Relaxed structures: amorphous SiO2/HfO2 with an oxide layer of 50% Be and 50% Ta

Each slab has the added oxide between SiO2 below and HfO2 above. Learned potentials melted, quenched and relaxed it. DFT then relaxed only its middle, for up to 12 steps.

A slab (Be4Hf24O110Si24Ta4), relaxed in r2SCAN:
166
Lattice="10.5 0 0 0 10.5 0 0 0 29" pbc="T T F"
O 9.397 2.346 5.357
O 0.727 4.237 5.391
O 8.346 4.826 5.364
O 1.41 1.772 5.827
Si 9.644 3.925 5.759
O 10.32 10.194 5.848
O 3.377 3.662 6.035
O 6.551 6.678 5.971
Si 10.37 1.303 6.143
Si 1.814 3.294 6.237
O 2.364 9.515 6.352
Si 7.235 5.285 6.481
O 6.019 4.172 6.626
O 4.699 8.564 6.576
Si 0.819 9.331 6.803
O 4.219 6.012 6.896
Si 4.443 4.417 7.019
Si 5.361 7.169 6.963
O 0.429 7.787 7.131
O 9.6 4.135 7.346
Si 3.451 9.07 7.48
O 9.992 1.498 7.725
O 1.483 3.366 7.835
O 7.773 5.666 7.99
O 2.749 7.837 8.318
O 0.869 9.965 8.303
O 4.112 3.984 8.543
Si 0.24 4.218 8.465
Si 1.226 7.245 8.48
O 5.928 7.349 8.491
O 4.053 10.207 8.483
O 0.948 5.666 8.576
Si 10.428 0.563 8.978
Si 7.303 6.755 9.113
O 8.229 8.06 9.372
O 9.011 0.02 9.489
O 6.397 9.975 9.643
O 10.144 3.73 9.833
O 0.633 7.756 9.92
Si 4.805 9.917 9.922
Si 7.896 9.512 10.028
Si 4.462 4.164 10.114
O 0.719 1.256 10.195
O 6.042 3.814 10.363
O 4.142 5.723 10.504
O 7.192 6.086 10.579
O 4.392 8.474 10.56
O 4.399 0.588 10.947
O 3.585 3.121 11.007
Si 3.945 7.118 11.323
Si 10.073 4.196 11.37
Si 7.011 4.667 11.367
Si 0.805 7.148 11.408
O 0.279 5.624 11.537
O 8.018 9.554 11.634
O 8.508 4.115 11.698
Si 0.717 1.532 11.795
O 2.379 7.23 11.756
Si 3.733 1.736 11.87
O 0.46 3.108 12.189
O 2.227 1.246 12.314
O 9.992 0.71 12.442
O 10.411 7.969 12.473
O 4.821 7.045 12.696
Si 8.536 0.056 12.808
O 6.294 4.696 12.78
O 7.406 1.105 13.208
O 4.641 1.954 13.196
Be 6.078 1.641 13.647
O 3.256 5.187 13.708
Si 9.715 8.125 13.918
O 8.877 9.516 14.021
Si 4.386 6.33 14.084
Be 6.64 4.842 14.209
O 8.502 7.002 14.265
O 10.498 4.901 14.446
Ta 1.778 4.466 14.66
O 7.934 4.207 14.906
O 3.565 7.486 14.903
Be 9.108 5.4 14.951
O 5.628 5.735 15.005
O 2.356 2.728 15.089
O 0.246 8.031 15.116
O 4.498 0.188 15.223
O 6.119 2.224 15.203
Hf 4.092 2.092 15.802
O 5.91 8.351 15.762
Ta 4.049 9.035 15.878
O 9.147 1.56 15.976
Ta 7.595 7.583 16.021
Ta 7.727 2.662 16.098
O 2.167 9.672 16.057
O 2.172 5.278 16.206
Be 0.844 8.889 16.151
O 8.858 6.009 16.406
O 8.308 9.042 16.803
O 4.55 3.557 17.239
O 3.523 1.287 17.576
O 7.488 3.982 17.626
O 0.339 9.242 17.636
O 7.426 1.412 17.739
O 6.974 6.778 17.756
O 3.897 9.04 17.757
Hf 9.171 0.188 17.879
O 0.46 1.21 17.948
O 0.326 4.041 17.9
O 3.905 6.258 18.006
Hf 5.592 5.154 18.083
O 0.407 6.558 18.056
Hf 2.098 10.387 18.114
Hf 9.254 5.241 18.233
Hf 2.03 5.309 18.215
Hf 4.02 2.397 19.288
O 2.345 3.672 19.347
O 8.962 9.089 19.343
Hf 7.335 2.549 19.433
Hf 0.424 2.609 19.385
Hf 3.957 7.807 19.432
Hf 0.264 7.982 19.413
O 5.637 3.799 19.539
Hf 7.247 7.943 19.504
O 2.092 8.96 19.549
O 9.079 3.709 19.643
O 5.635 8.939 19.629
O 9.118 1.195 19.749
O 2.222 1.179 19.832
O 9.049 6.518 19.827
O 5.641 1.307 19.872
O 5.666 6.393 19.864
O 2.153 6.471 19.906
O 3.886 2.35 21.502
O 0.38 2.354 21.504
O 7.386 2.352 21.503
O 0.379 7.605 21.516
O 3.886 7.602 21.514
O 7.387 7.604 21.515
O 0.389 5.078 21.71
O 3.888 5.076 21.706
O 7.39 5.077 21.707
O 0.387 10.325 21.703
O 3.888 10.323 21.699
O 7.389 10.324 21.703
Hf 2.138 0.939 21.985
Hf 5.639 0.938 21.985
Hf 9.137 0.942 21.988
Hf 2.138 6.191 21.999
Hf 5.64 6.19 21.999
Hf 9.138 6.194 22.002
Hf 0.388 3.602 23.091
Hf 3.888 3.601 23.088
Hf 7.389 3.601 23.09
Hf 0.387 8.858 23.098
Hf 3.888 8.857 23.094
Hf 7.388 8.856 23.097
O 2.137 2.308 23.456
O 5.638 2.307 23.457
O 9.136 2.309 23.463
O 2.142 4.749 23.522
O 5.638 4.748 23.521
O 9.14 4.75 23.523
O 2.135 7.562 23.469
O 5.637 7.561 23.471
O 9.135 7.562 23.477
O 2.139 10.004 23.516
O 5.637 10.004 23.517
O 9.138 10.005 23.519

A slab (Be4Hf24O110Si24Ta4), relaxed in r2SCAN:
166
Lattice="10.5 0 0 0 10.5 0 0 0 29" pbc="T T F"
O 9.19 0.723 5.414
O 6.332 1.3 5.393
O 3.861 0.31 5.556
O 1.359 10.039 5.64
O 3.289 8.157 5.82
O 3.444 5.372 5.972
Si 7.74 1.018 6.167
Si 4.929 1.329 6.247
Si 2.856 9.693 6.202
Si 10.483 0.13 6.285
O 4.402 2.863 6.327
Si 3.821 6.833 6.599
O 5.456 6.79 6.616
Si 3.469 4.04 6.922
O 7.414 4.981 6.886
O 7.447 10.14 6.949
O 1.947 3.514 6.972
O 8.003 7.577 6.982
O 9.841 3.925 7.12
O 0.426 1.409 7.155
O 7.867 2.301 7.154
O 9.927 9.384 7.158
Si 6.879 6.454 7.311
Si 0.567 2.962 7.546
Si 8.284 3.799 7.582
Si 8.409 9.022 7.587
O 5.157 0.792 7.78
O 3.045 9.826 7.833
O 3.082 6.84 8.077
O 3.98 4.497 8.427
O 5.314 8.679 8.6
Si 4.472 10.071 8.606
O 6.716 6.516 8.93
O 0.556 2.949 9.164
O 8.104 3.951 9.174
Si 3.355 5.756 9.196
O 8.279 9.181 9.179
Si 5.615 7.459 9.706
O 1.933 5.405 9.766
O 4.21 -0.001 10.118
O 4.411 6.454 10.162
O 2.789 2.205 10.407
O 9.88 5.309 10.379
O 0.174 9.028 10.499
Si 1.246 2.636 10.619
Si 8.587 4.356 10.64
Si 9.055 9.243 10.599
Si 0.875 5.4 10.95
Si 3.832 1.19 11.128
O 5.943 8.007 11.199
O 8.704 0.172 11.308
O 0.454 1.46 11.407
O 8.854 2.958 11.418
O 8.589 7.943 11.433
O 7.673 5.375 11.549
O 5.204 1.883 11.639
O 1.147 3.945 11.633
O 1.023 6.769 11.761
Si 0.956 8.398 11.786
Si 9.413 1.514 11.918
O 2.492 8.854 11.917
Si 8.228 6.69 12.359
O 3.232 0.673 12.525
Si 5.556 7.58 12.733
O 4.81 6.151 12.973
Si 5.365 2.265 13.211
O 6.84 2.944 13.24
O 0.228 8.912 13.152
O 9.426 6.27 13.331
O 7.049 7.225 13.39
O 4.29 3.485 13.527
O 4.831 8.81 13.484
O 9.282 1.46 13.561
Ta 3.038 9.605 13.608
Be 10.137 5.114 14.055
O 5.276 1.201 14.416
O 2.357 7.889 14.428
Ta 4.874 4.97 14.51
O 0.951 5.659 14.546
O 1.862 0.273 14.629
O 9.364 4.024 14.791
Hf 0.285 7.612 14.797
Hf 7.915 2.689 14.851
O 8.727 8.635 14.858
Hf 9.499 10.446 15.021
O 7.62 0.755 15.496
O 6.191 3.998 15.486
O 3.33 5.348 15.471
O 5.536 6.768 15.498
Be 6.001 0.969 15.765
Be 1.744 5.324 15.804
Hf 7.587 7.303 15.863
O 3.694 9.432 15.882
Hf 3.639 7.41 16.04
O 0.48 9.242 15.991
O 9.478 6.515 16.05
O 10.179 1.173 16.451
Ta 2.151 10.484 16.561
O 1.042 4.31 16.741
O 2.672 1.751 16.849
Hf 9.521 4.592 16.843
O 8.133 3.129 16.968
O 1.771 6.883 16.968
O 5.564 1.608 17.142
O 7.556 5.654 17.202
O 7.674 8.557 17.4
Hf 6.239 3.522 17.776
O 4.262 4.177 17.829
O 4.402 7.323 17.936
Si 10.357 1.01 18.08
Hf 2.131 3.246 18.127
O 1.101 10.465 18.191
O 3.663 9.949 18.392
O 0.258 2.479 18.647
O 9.066 0.281 18.735
O 9.816 5.364 18.734
Be 3.681 8.493 18.734
Hf 0.989 6.63 18.925
Hf 4.698 1.051 19.001
Hf 7.922 6.227 19.131
Ta 7.846 9.376 19.121
O 2.285 5.088 19.162
Hf 4.284 5.717 19.164
O 6.237 5.086 19.283
O 6.315 10.289 19.332
O 6.118 2.5 19.496
O 9.526 7.813 19.487
O 3.087 2.27 19.551
O 2.665 7.673 19.578
O 6.668 7.742 19.605
O 1.033 1.138 21.185
O 4.53 1.139 21.187
O 8.032 1.138 21.186
O 1.034 6.389 21.189
O 4.531 6.388 21.19
O 8.029 6.39 21.19
O 1.03 3.66 21.378
O 4.531 3.66 21.383
O 8.032 3.66 21.381
O 1.031 8.91 21.381
O 4.534 8.913 21.379
O 8.03 8.91 21.384
Hf 2.78 2.542 21.671
Hf 6.281 2.543 21.671
Hf 9.781 2.542 21.67
Hf 2.782 7.793 21.674
Hf 6.28 7.791 21.676
Hf 9.781 7.792 21.675
Hf 1.032 5.126 22.768
Hf 4.53 5.126 22.771
Hf 8.031 5.126 22.769
Hf 1.032 10.377 22.767
Hf 4.533 10.377 22.768
Hf 8.032 10.376 22.769
O 2.78 1.166 23.143
O 6.282 1.161 23.138
O 9.781 1.162 23.139
O 2.781 6.417 23.146
O 6.278 6.412 23.146
O 9.781 6.413 23.143
O 2.778 3.975 23.197
O 6.282 3.971 23.2
O 9.782 3.973 23.198
O 2.783 9.226 23.196
O 6.28 9.22 23.205
O 9.782 9.223 23.201

A slab (Be4Hf24O110Si24Ta4), relaxed in r2SCAN:
166
Lattice="10.5 0 0 0 10.5 0 0 0 29" pbc="T T F"
O 3.067 4.83 5.413
O 5.625 4.54 5.533
O 4.667 7.1 5.481
O 2.52 8.545 5.608
O 5.421 1.825 5.794
O 1.335 2.779 5.823
Si 4.436 5.567 5.927
O 0.04 7.7 5.943
O 4.965 9.688 5.926
O 0.708 10.421 5.865
O 9.241 5.176 6.053
Si 4.02 8.399 6.217
O 3.071 0.876 6.314
O 7.597 3.036 6.292
Si 1.106 8.886 6.325
Si 1.522 1.25 6.428
Si 5.995 3.208 6.398
Si 2.011 4.146 6.455
Si 4.64 0.647 6.559
Si 10.241 6.297 6.721
O 1.077 5.396 6.909
Si 8.636 4.002 7.023
O 4.352 5.691 7.548
O 9.753 3.099 7.764
O 2.792 3.655 7.808
O 3.855 8.33 7.847
O 5.402 3.393 7.922
O 1.115 1.322 7.973
O 1.316 8.785 7.952
O 5.012 0.699 8.144
O 9.558 6.74 8.14
O 7.817 4.798 8.179
Si 4.153 4.334 8.407
Si 10.461 2.067 8.782
Si 2.661 8.774 8.869
Si 8.626 5.834 9.109
O 9.342 1.173 9.52
O 2.906 10.22 9.497
Si 4.35 0.448 9.579
O 0.664 2.987 9.966
O 4.169 4.427 10.024
O 2.658 7.596 9.997
O 9.577 5.055 10.123
O 7.612 6.695 10.055
O 4.075 1.843 10.291
O 5.309 9.989 10.455
Si 10.349 3.966 11.017
Si 9.171 1.36 11.134
Si 4.284 3.208 11.106
O 7.739 0.795 11.587
O 9.241 2.91 11.632
Si 7.527 7.243 11.577
Si 2.484 7.71 11.602
O 10.337 0.486 11.823
O 6.057 7.885 11.831
O 5.679 3.071 11.906
O 0.965 8.085 11.873
O 8.667 8.309 11.91
Si 5.13 9.211 11.873
O 3.574 8.8 12.106
O 3.114 3.294 12.225
O 0.615 4.752 12.154
O 2.718 6.388 12.59
O 7.692 6.011 12.684
Hf 10.151 9.301 12.702
Hf 6.434 1.478 12.819
O 5.473 10.286 13.023
Be 1.313 5.679 13.061
O 2.367 0.961 13.401
Si 2.819 2.467 13.579
Be 3.734 6.341 13.775
Si 7.816 5.536 14.2
Be 2.416 10.216 14.239
O 4.554 7.486 14.318
O 1.271 9.065 14.315
O 7.377 1.925 14.439
O 1.651 3.301 14.372
O 9.099 9.717 14.353
O 4.268 2.56 14.486
O 0.815 6.325 14.518
O 9.034 4.494 14.647
O 6.446 4.799 14.699
O 3.725 5.16 14.73
O 8.227 6.716 15.266
Si 1.154 7.779 15.283
O 3.519 10.022 15.255
O 10.078 1.872 15.45
Ta 4.927 4.022 15.508
O 6.39 9.091 15.48
Si 0.96 2.642 15.687
Ta 4.613 8.648 15.718
Hf 8.33 8.743 15.738
Hf 8.356 2.81 15.829
Hf 10.017 5.645 16.201
O 2.506 7.542 16.186
O 2.182 1.797 16.33
O 10.319 7.78 16.254
O 6.237 2.9 16.605
O 0.535 3.842 16.738
O 8.544 4.639 17.216
O 4.274 4.831 17.299
O 4.624 7.593 17.44
O 8.028 9.693 17.452
O 1.483 10.114 17.603
O 4.691 10.267 17.585
O 8.311 1.77 17.666
O 1.199 5.891 17.683
Ta 3.016 6.437 17.819
Ta 2.816 1.004 17.947
Hf 6.289 1.256 17.984
O 4.433 2.155 18.283
Be 9.454 1.398 18.729
O 1.973 2.38 18.887
Hf 0.931 4.105 19.029
Hf 8.187 4.019 19.125
O 2.774 7.826 19.133
O 9.896 7.982 19.087
O 9.879 2.78 19.241
Hf 4.886 3.961 19.164
Hf 8.166 8.928 19.246
Hf 4.803 8.957 19.16
Hf 1.002 9.094 19.187
O 6.462 7.94 19.336
O 6.564 2.706 19.381
O 9.833 0.092 19.536
O 2.991 5.134 19.467
O 6.42 5.182 19.548
O 9.829 5.234 19.645
O 6.39 10.489 19.6
O 2.956 10.432 19.651
O 1.151 4.116 21.255
O 4.648 4.114 21.257
O 8.148 4.115 21.255
O 1.149 9.366 21.253
O 4.648 9.364 21.255
O 8.149 9.365 21.252
O 1.151 1.393 21.448
O 4.65 1.392 21.449
O 8.149 1.391 21.448
O 1.15 6.642 21.449
O 8.151 6.641 21.448
O 4.65 6.641 21.452
Hf 2.899 0.279 21.738
Hf 6.399 0.279 21.737
Hf 9.9 0.279 21.737
Hf 2.899 5.528 21.74
Hf 6.399 5.528 21.74
Hf 9.9 5.528 21.739
Hf 1.151 2.864 22.838
Hf 4.65 2.863 22.839
Hf 8.15 2.863 22.838
Hf 1.15 8.115 22.838
Hf 4.651 8.114 22.839
Hf 8.15 8.114 22.836
O 2.897 4.159 23.215
O 6.399 4.16 23.214
O 9.899 4.157 23.211
O 2.897 9.409 23.212
O 6.4 9.409 23.211
O 9.898 9.408 23.209
O 2.901 1.717 23.263
O 6.4 1.718 23.262
O 9.899 1.717 23.262
O 2.9 6.968 23.264
O 6.401 6.969 23.262
O 9.9 6.967 23.263

A slab (Be4Hf24O110Si24Ta4), relaxed in r2SCAN:
166
Lattice="10.5 0 0 0 10.5 0 0 0 29" pbc="T T F"
O 4.816 9.271 5.436
O 5.303 1.534 5.563
O 7.318 10.379 5.647
O 2.946 6.941 5.66
O 1.127 8.597 5.75
O 5.71 4.229 5.864
Si 5.718 0.02 6.01
O 1.994 0.681 6.08
O 5.503 6.865 6.144
O 0.053 6.23 6.227
Si 4.252 7.87 6.152
Si 1.434 7.113 6.345
Si 5.011 2.874 6.445
O 3.381 3.003 6.41
O 7.854 5.862 6.362
O 9.991 10.393 6.354
O 0.699 2.908 6.52
O 8.59 2.023 6.637
Si 1.025 9.971 6.579
Si 8.499 0.38 6.66
Si 6.28 5.552 6.651
Si 2.096 2.129 6.836
Si 9.253 5.872 7.194
Si 9.8 2.844 7.367
O 5.594 0.103 7.633
O 3.852 8.416 7.619
O 9.397 4.352 7.733
O 5.571 2.79 7.989
O 1.685 7.072 7.965
O 1.512 9.627 8.109
O 8.112 10.235 8.103
O 6.005 5.307 8.252
O 2.183 1.842 8.44
O 9.069 6.907 8.458
Si 2.499 8.381 8.501
O 10.091 1.973 8.704
Si 6.66 10.375 8.815
Si 5.738 3.947 9.128
O 6.164 8.899 9.318
Si 1.066 2.214 9.546
O 4.465 4.423 9.974
O 6.594 0.837 10.096
Si 9.002 6.695 10.113
O 2.37 8.305 10.117
O 6.901 3.495 10.159
O 1.219 3.722 10.212
O 0.016 6.995 10.577
O 1.526 1.196 10.701
O 7.853 7.649 10.741
Si 6.31 8.152 10.729
O 8.532 5.287 10.827
O 5.105 7.044 10.895
Si 1.076 8.097 11.116
Si 4.585 5.5 11.202
O 0.161 9.425 11.312
Si 7.356 4.358 11.464
Si 6.908 0.355 11.609
Si 1.734 4.29 11.697
O 3.025 5.346 11.676
O 8.525 0.535 11.81
O 6.304 9.364 11.849
O 5.939 4.986 12.033
Si 1.971 1.417 12.26
Si 9.936 10.374 12.394
O 2.273 2.99 12.506
O 0.47 4.823 12.548
O 1.685 7.612 12.511
O 3.355 0.727 12.72
O 6.191 1.387 12.687
O 8.027 3.514 12.738
O 0.506 0.988 12.91
Be 4.683 1.193 13.358
Be 7.413 2.183 13.404
O 9.422 9.558 13.674
Hf 9.637 4.497 14.003
Si 2.285 7.502 13.992
O 3.4 6.307 14.165
O 2.989 8.954 14.267
O 8.804 6.162 14.381
O 8.036 1.435 14.605
O 4.636 1.228 14.929
O 5.202 3.909 14.926
O 6.756 9.014 14.852
O 1.145 7.131 15.062
Ta 8.226 9.995 15.113
O 1.779 1.12 15.2
O 0.514 3.809 15.344
O 5.87 6.657 15.448
Ta 4.43 5.46 15.507
Ta 3.253 10.415 15.463
O 8.303 4.008 15.67
Be 4.786 2.651 15.884
Be 5.932 8.254 16.04
Hf 7.84 5.958 16.142
O 3.209 3.14 16.256
O 9.421 8.984 16.271
Ta 1.446 2.575 16.372
O 4.591 9.059 16.454
O 1.924 9.428 16.616
Hf 8.007 2.246 16.682
Hf 0.646 7.976 16.779
O 7.675 0.202 16.862
O 10.048 1.654 17.047
O 6.04 2.637 17.055
O 3.598 5.601 17.169
O 9.536 6.266 17.196
O 3.365 0.691 17.344
O 6.96 7.878 17.301
O 6.552 5.231 17.64
O 2.142 7.611 18.237
Hf 3.524 9.164 18.164
Hf 8.449 9.174 18.185
O 1.442 2.685 18.379
O 10.244 8.317 18.617
O 8.189 2.715 18.658
Hf 6.293 3.583 18.895
O 4.58 7.652 19.013
Hf 10.13 1.57 19.119
Hf 3.07 6.088 19.066
Hf 6.397 6.749 19.097
Hf 3.095 1.566 19.178
Hf 9.747 6.439 19.238
O 4.591 2.748 19.356
O 8.685 0.151 19.454
O 1.201 0.383 19.59
O 1.121 5.503 19.575
O 8.041 7.814 19.591
O 4.247 10.385 19.589
O 4.938 5.241 19.654
O 8.082 5.281 19.659
O 6.437 1.349 21.264
O 9.941 1.348 21.269
O 2.941 1.353 21.263
O 2.943 6.603 21.271
O 6.438 6.599 21.273
O 9.938 6.599 21.273
O 2.936 4.076 21.465
O 6.437 4.075 21.465
O 9.941 4.072 21.464
O 2.937 9.327 21.468
O 6.439 9.322 21.463
O 9.938 9.323 21.46
Hf 1.187 10.439 21.75
Hf 1.188 5.188 21.758
Hf 4.687 5.189 21.758
Hf 8.19 5.189 21.756
Hf 4.69 10.437 21.751
Hf 8.188 10.438 21.75
Hf 6.436 2.602 22.848
Hf 2.938 2.6 22.85
Hf 9.939 2.603 22.851
Hf 2.938 7.853 22.855
Hf 6.439 7.851 22.855
Hf 9.939 7.855 22.852
O 1.196 1.307 23.223
O 4.69 1.307 23.222
O 8.181 1.31 23.22
O 1.194 6.559 23.227
O 4.689 6.556 23.233
O 8.19 6.559 23.229
O 1.186 3.747 23.283
O 4.684 3.747 23.279
O 8.19 3.749 23.276
O 1.184 9 23.277
O 4.69 8.997 23.276
O 8.189 9 23.276

A slab (Be4Hf24O110Si24Ta4), relaxed in r2SCAN:
166
Lattice="10.5 0 0 0 10.5 0 0 0 29" pbc="T T F"
O 3.835 1.949 5.423
O 5.42 7.312 5.421
O 4.566 9.791 5.505
O 7.179 9.641 5.583
O 4.214 4.76 5.669
O 2.009 0.063 5.856
O 0.617 8.298 5.913
O 9.753 10.49 5.914
O 0.619 5.64 6.048
O 2.869 7.014 5.96
Si 5.799 8.831 5.987
Si 3.579 0.453 6.066
Si 4.319 6.324 6.165
O 7.817 1.751 6.272
Si 3.627 3.347 6.268
Si 8.202 0.136 6.395
O 2.006 3.444 6.446
Si 0.658 9.84 6.41
Si 1.352 7.005 6.509
O 9.778 3.491 6.556
Si 0.667 4.243 6.879
Si 8.435 2.931 7.256
O 3.978 0.544 7.644
O 5.976 8.555 7.58
O 4.425 3.103 7.664
O 7.401 4.099 7.779
O 4.625 6.351 7.767
O 0.725 9.852 8.02
O 8.092 10.269 7.989
O 1.272 7.04 8.142
Si 4.677 1.736 8.502
O 0.771 4.534 8.477
O 8.822 2.155 8.623
Si 5.634 7.336 8.593
O 6.238 1.427 8.826
Si 7.788 0.97 9.037
O 6.863 6.361 9.043
Si 7 4.75 9.25
Si 1.216 5.884 9.275
O 5.573 4.197 9.73
Si 0.793 9.668 9.654
O 4.692 7.93 9.778
O 2.692 6.116 9.92
O 4.176 2 10.03
O 2.132 8.81 10.098
O 9.904 8.884 10.066
O 7.937 0.249 10.442
Si 3.222 7.605 10.395
O 0.652 0.583 10.541
O 8.044 4.385 10.468
O 0.169 6.081 10.489
Si 5.079 3.111 10.84
Si 8.753 9.495 11.032
O 7.641 8.379 11.394
O 6.484 2.555 11.514
O 9.214 2.295 11.562
Si 7.932 3.298 11.707
Si 10.285 1.093 11.874
O 4.151 3.829 11.907
O 3.456 7.303 11.973
O 6.01 6.036 12.089
Si 0.263 6.15 12.102
O 9.5 10.184 12.316
O 1.245 5.032 12.702
O 9.191 6.399 12.662
Ta 7.313 7.132 12.734
O 0.83 7.603 12.679
Hf 4.149 5.489 12.956
O 0.623 1.602 13.158
O 7.932 4.012 13.194
Be 3.157 8.029 13.328
O 3.384 9.478 13.589
Be 1.664 4.198 13.931
O 6.045 7.951 13.869
Ta 10.229 7.873 14.227
O 8.38 8.454 14.208
O 3.161 4.065 14.349
O 3.41 6.912 14.398
O 5.44 5.309 14.532
O 5.685 0.093 14.571
Si 0.038 2.077 14.638
O 8.907 2.105 14.579
Si 7.937 3.394 14.736
O 0.532 3.644 14.844
Si 4.137 10.033 14.852
O 0.713 9.072 15.124
O 10.265 6.355 15.175
O 6.452 3.073 15.256
Ta 6.821 9.252 15.357
O 3.201 0.554 15.679
Hf 4.602 3.702 15.722
Hf 4.888 6.809 15.732
O 0.498 1.102 15.786
Be 10.444 4.883 15.832
O 8.684 4.306 15.938
O 4.704 8.888 15.946
Be 1.123 10.252 15.972
O 8.157 10.382 16
O 6.947 7.425 16.149
O 4.334 5.288 16.939
O 0.748 5.132 17.151
O 4.533 2.349 17.27
O 1.624 9.847 17.438
Hf 2.988 0.947 17.63
O 6.635 9.354 17.634
O 7.333 2.254 17.816
O 1.692 2.399 17.754
O 6.707 5.649 17.812
Hf 8.122 0.365 17.965
Hf 8.112 4.188 17.96
Hf 7.848 7.459 17.981
O 9.251 8.933 18.29
O 9.117 6.037 18.532
O 9.858 0.849 18.859
O 4.422 7.482 18.91
O 4.387 0.419 19.001
O 9.721 3.593 18.973
Hf 0.558 5.616 18.953
Hf 5.609 2.302 19.108
Hf 0.554 9.39 19.057
Ta 0.621 2.341 19.247
Hf 5.22 5.589 19.171
Hf 5.393 9.165 19.246
O 4.385 3.867 19.406
O 1.253 7.524 19.468
O 6.898 0.447 19.657
O 1.727 0.607 19.68
O 6.895 3.978 19.662
O 6.893 7.64 19.684
O 1.596 4.013 19.75
O 0.444 2.259 21.302
O 5.69 2.275 21.3
O 0.448 5.762 21.303
O 5.693 5.765 21.301
O 0.441 9.268 21.296
O 5.692 9.263 21.293
O 2.969 2.269 21.5
O 8.218 2.269 21.495
O 2.971 5.766 21.496
O 8.223 5.763 21.49
O 2.968 9.268 21.488
O 8.215 9.264 21.5
Hf 1.853 0.517 21.782
Hf 7.106 0.517 21.782
Hf 1.856 4.017 21.788
Hf 7.102 4.017 21.785
Hf 1.856 7.517 21.78
Hf 7.105 7.512 21.782
Hf 4.439 2.268 22.886
Hf 9.69 2.264 22.884
Hf 4.441 5.768 22.886
Hf 9.689 5.763 22.883
Hf 4.439 9.266 22.877
Hf 9.692 9.264 22.881
O 5.732 0.518 23.249
O 0.483 7.519 23.25
O 0.483 0.512 23.256
O 3.292 0.515 23.308
O 8.543 0.518 23.309
O 0.482 4.012 23.258
O 3.292 4.02 23.317
O 5.733 4.02 23.26
O 8.541 4.017 23.312
O 3.292 7.521 23.307
O 5.733 7.517 23.253
O 8.543 7.51 23.309
